Relaxed structures: R-3c AlF3(10-14) on Fddd Sc2Te3(001)

3 cells of AlF3(10-14) on 2 of Sc2Te3(001), with [3-2-1-1] along [100]; the film is strained by −0.5% and −2.6% in the plane and +0.0% along its normal. The learned potential PET-MAD placed the film on the substrate, for up to three pairs of terminations. DFT then relaxed up to 6 Å on each side of the interface, with the rest of the substrate held and the rest of the film rigid, and the same atoms of each slab alone.

The strained slab of R-3c AlF3(10-14) alone (48 Al and 144 F atoms), relaxed in r2SCAN+rVV10:
192
Lattice="-4.7678 6.7459 0 -9.5447 -6.7459 0 0 0 33.6" pbc="T T F"
F -11.029 -2.064 6.839
F -6.37 -2.02 6.756
F -8.182 1.311 6.834
F -3.405 1.295 6.838
F -8.228 -5.434 6.853
F -6.212 4.678 6.855
Al -7.314 -5.105 8.187
F -7.806 -3.393 8.241
Al -11.919 -1.733 8.188
Al -7.164 -1.722 8.167
F -11.418 -0.02 8.216
F -6.633 -0.016 8.235
F -1.852 -0.022 8.23
Al -7.294 1.643 8.183
Al -2.523 1.638 8.189
F -3.034 3.348 8.233
F -7.798 3.356 8.218
Al -7.123 5.014 8.189
F -10.55 -4.614 9.045
F -3.891 -1.255 9.024
F -8.674 -1.246 9.033
F -10.548 2.118 9.031
F -5.771 2.13 9.033
F -3.897 5.496 9.043
F -6.224 -2.036 9.637
F -8.206 -5.413 9.679
F -11.015 -2.042 9.675
F -8.206 1.339 9.666
F -3.428 1.334 9.676
F -6.233 4.704 9.683
Al -9.639 -4.898 10.609
F -9.039 -3.222 10.624
Al -9.581 -1.526 10.603
Al -4.806 -1.522 10.591
F -10.175 0.152 10.62
F -5.4 0.155 10.614
F -0.638 0.152 10.628
Al -9.638 1.849 10.599
Al -4.863 1.852 10.602
F -9.04 3.527 10.607
F -4.262 3.527 10.622
Al -4.803 5.223 10.612
F -11.079 -4.433 11.566
F -6.307 -4.433 11.566
F -12.911 -1.05 11.572
F -8.139 -1.07 11.565
F -3.374 -1.065 11.569
F -6.301 2.313 11.568
F -8.69 -5.177 12.138
F -10.527 -1.801 12.132
F -5.769 -1.805 12.112
F -8.685 1.573 12.126
F -3.913 1.569 12.128
F -5.751 4.938 12.14
Al -7.222 -4.721 13.096
F -7.781 -3.036 13.092
Al -11.993 -1.347 13.095
Al -7.223 -1.347 13.095
Al -2.452 -1.347 13.095
F -11.432 0.34 13.092
F -6.661 0.34 13.092
F -1.891 0.34 13.092
Al -7.219 2.025 13.096
Al -2.449 2.025 13.096
F -7.778 3.71 13.092
F -3.007 3.71 13.092
F -10.552 -4.28 14.083
F -13.434 -0.904 14.088
F -8.663 -0.904 14.088
F -3.893 -0.904 14.088
F -10.549 2.466 14.083
F -5.779 2.466 14.083
F -8.165 -5.021 14.601
F -11.046 -1.649 14.6
F -6.275 -1.649 14.6
F -8.162 1.725 14.601
F -3.391 1.725 14.601
F -6.272 5.097 14.6
Al -9.609 -4.581 15.59
F -9.048 -2.894 15.587
F -4.277 -2.894 15.587
Al -9.606 -1.209 15.59
Al -4.835 -1.209 15.59
F -10.165 0.476 15.586
F -5.394 0.476 15.586
F -0.623 0.476 15.586
Al -9.606 2.165 15.59
Al -4.835 2.165 15.59
F -4.274 3.852 15.587
Al -4.832 5.537 15.59
F -11.05 -4.138 16.582
F -6.279 -4.138 16.582
F -12.936 -0.768 16.577
F -8.165 -0.768 16.577
F -3.395 -0.768 16.577
F -6.276 2.608 16.582
F -8.662 -4.883 17.095
F -10.549 -1.509 17.096
F -5.778 -1.509 17.096
F -8.659 1.863 17.095
F -3.888 1.863 17.095
F -5.775 5.237 17.096
Al -7.222 -4.443 18.085
F -7.781 -2.758 18.081
Al -11.993 -1.069 18.084
Al -7.222 -1.069 18.084
Al -2.452 -1.069 18.084
F -11.432 0.618 18.081
F -6.661 0.618 18.081
F -1.891 0.618 18.081
Al -7.219 2.303 18.085
Al -2.448 2.303 18.085
F -7.778 3.988 18.081
F -3.007 3.988 18.081
F -10.552 -4.002 19.072
F -5.782 -4.002 19.072
F -13.434 -0.626 19.077
F -8.663 -0.626 19.077
F -3.892 -0.626 19.077
F -5.779 2.744 19.072
F -8.165 -4.743 19.59
F -11.046 -1.371 19.59
F -6.275 -1.371 19.59
F -8.162 2.003 19.59
F -3.391 2.003 19.59
F -6.272 5.375 19.59
Al -9.609 -4.303 20.579
F -9.048 -2.616 20.576
F -4.277 -2.616 20.576
Al -9.606 -0.931 20.579
Al -4.835 -0.931 20.579
F -10.165 0.754 20.575
F -5.394 0.754 20.575
F -0.623 0.754 20.575
Al -9.606 2.443 20.579
Al -4.835 2.443 20.579
F -4.274 4.129 20.576
Al -4.832 5.815 20.579
F -11.077 -3.839 21.538
F -6.306 -3.839 21.538
F -6.303 2.907 21.538
F -12.925 -0.467 21.569
F -8.154 -0.467 21.569
F -3.383 -0.467 21.569
F -8.693 -4.594 22.111
F -10.529 -1.205 22.115
F -5.758 -1.205 22.115
F -8.69 2.152 22.111
F -3.919 2.152 22.111
F -5.755 5.541 22.115
Al -7.24 -4.137 23.067
F -12.549 -2.438 23.05
F -7.778 -2.438 23.05
Al -11.97 -0.752 23.088
Al -7.199 -0.752 23.088
Al -2.428 -0.752 23.088
F -11.398 0.935 23.064
F -6.627 0.935 23.064
F -1.856 0.935 23.064
Al -7.237 2.609 23.067
Al -2.466 2.609 23.067
F -7.775 4.308 23.05
F -10.585 -3.613 24.002
F -5.814 -3.613 24.002
F -5.811 3.133 24.002
F -13.37 -0.232 24.066
F -8.599 -0.232 24.066
F -3.828 -0.232 24.066
F -8.14 -4.406 24.632
F -8.137 2.34 24.632
F -3.366 2.34 24.632
F -11.064 -1.036 24.651
F -6.293 -1.036 24.651
F -1.523 -1.036 24.651
F -10.152 -5.624 25.433
F -8.986 -2.259 25.396
F -4.215 -2.259 25.396
F -10.149 1.122 25.433
F -5.378 1.122 25.433
F -4.212 4.487 25.396
Al -9.654 -3.914 25.484
Al -9.567 -0.572 25.528
Al -4.797 -0.572 25.528
Al -9.651 2.832 25.484
Al -4.88 2.832 25.484
Al -4.793 6.174 25.528
F -10.418 -3.596 26.902
F -5.647 -3.596 26.902
F -5.644 3.15 26.902
F -13.779 -0.373 27.073
F -9.008 -0.373 27.073
F -4.237 -0.373 27.073
